Relaxed structures: R-3m Al4C3(0001) on Fm-3m AgBr(100)

5 cells of Al4C3(0001) on 3 of AgBr(100), with [10-10] along [001]; the film is strained by +3.4% and −0.5% in the plane and −0.2% along its normal. The learned potential PET-MAD placed the film on the substrate, for up to three pairs of terminations. DFT then relaxed up to 6 Å on each side of the interface, with the rest of the substrate held and the rest of the film rigid, and the same atoms of each slab alone.

The strained slab of R-3m Al4C3(0001) alone (60 Al and 45 C atoms), relaxed in r2SCAN+rVV10:
105
Lattice="4.0586 4.0586 0 -8.1172 4.0586 0 0 0 36" pbc="T T F"
Al -0.519 1.1 6.581
Al -2.954 3.535 6.581
Al 0.293 4.347 6.581
Al -5.39 5.97 6.582
Al -2.143 6.782 6.581
C -2.393 1.661 6.788
C 0.853 2.473 6.788
C -4.829 4.096 6.788
C -1.582 4.907 6.788
C -4.017 7.342 6.788
Al -2.407 1.648 8.725
Al 0.84 2.46 8.725
Al -4.842 4.083 8.725
Al -1.595 4.895 8.725
Al -4.031 7.33 8.725
C -0.496 1.124 9.724
C -2.931 3.559 9.723
C 0.315 4.371 9.723
C -5.366 5.995 9.724
C -2.119 6.806 9.723
Al -4.266 2.224 10.711
Al -1.02 3.035 10.711
Al 2.227 3.847 10.711
Al -6.702 4.659 10.711
Al -3.454 5.47 10.711
C -4.276 2.215 12.623
C -1.029 3.027 12.623
C 2.218 3.839 12.623
C -6.711 4.651 12.623
C -3.464 5.462 12.623
Al -0.467 1.154 12.954
Al -2.902 3.589 12.954
Al 0.345 4.401 12.954
Al -5.337 6.024 12.954
Al -2.09 6.836 12.954
Al -4.283 2.207 14.767
Al -1.036 3.019 14.767
Al 2.21 3.83 14.767
Al -6.718 4.642 14.767
Al -3.472 5.454 14.767
C -0.474 1.145 15.098
C -2.909 3.58 15.098
C 0.337 4.392 15.098
C -5.345 6.015 15.098
C -2.098 6.827 15.098
Al -0.494 1.129 17.012
Al -2.929 3.564 17.012
Al 0.318 4.375 17.012
Al -5.364 5.999 17.012
Al -2.117 6.811 17.012
C -4.269 2.222 18
C -1.022 3.034 18
C 2.225 3.846 18
C -6.704 4.657 18
C -3.457 5.469 18
Al -2.361 1.692 18.989
Al 0.886 2.504 18.989
Al -4.796 4.127 18.989
Al -1.549 4.939 18.989
Al -3.985 7.374 18.989
C -2.382 1.674 20.902
C 0.865 2.486 20.902
C -4.817 4.109 20.902
C -1.57 4.921 20.902
C -4.005 7.356 20.902
Al -4.255 2.236 21.234
Al -1.008 3.048 21.234
Al 2.239 3.86 21.234
Al -6.69 4.671 21.234
Al -3.443 5.483 21.234
Al -2.389 1.666 23.047
Al 0.858 2.478 23.047
Al -4.824 4.101 23.047
Al -1.578 4.913 23.047
Al -4.013 7.348 23.047
C -4.262 2.227 23.377
C -1.015 3.039 23.377
C 2.231 3.851 23.377
C -6.697 4.663 23.377
C -3.451 5.474 23.377
Al -4.27 2.217 25.288
Al -1.023 3.029 25.288
Al 2.224 3.841 25.288
Al -6.705 4.653 25.288
Al -3.458 5.464 25.288
C -2.36 1.694 26.267
C 0.887 2.506 26.267
C -4.795 4.129 26.267
C -1.548 4.941 26.267
C -3.983 7.376 26.267
Al -0.446 1.169 27.265
Al -2.881 3.604 27.265
Al 0.366 4.415 27.265
Al -5.316 6.039 27.265
Al -2.07 6.851 27.265
C -0.46 1.16 29.207
C -2.895 3.595 29.207
C 0.352 4.407 29.207
C -5.33 6.03 29.207
C -2.083 6.842 29.207
Al -2.333 1.722 29.424
Al 0.913 2.533 29.424
Al -4.769 4.157 29.424
Al -1.522 4.968 29.424
Al -3.957 7.404 29.424
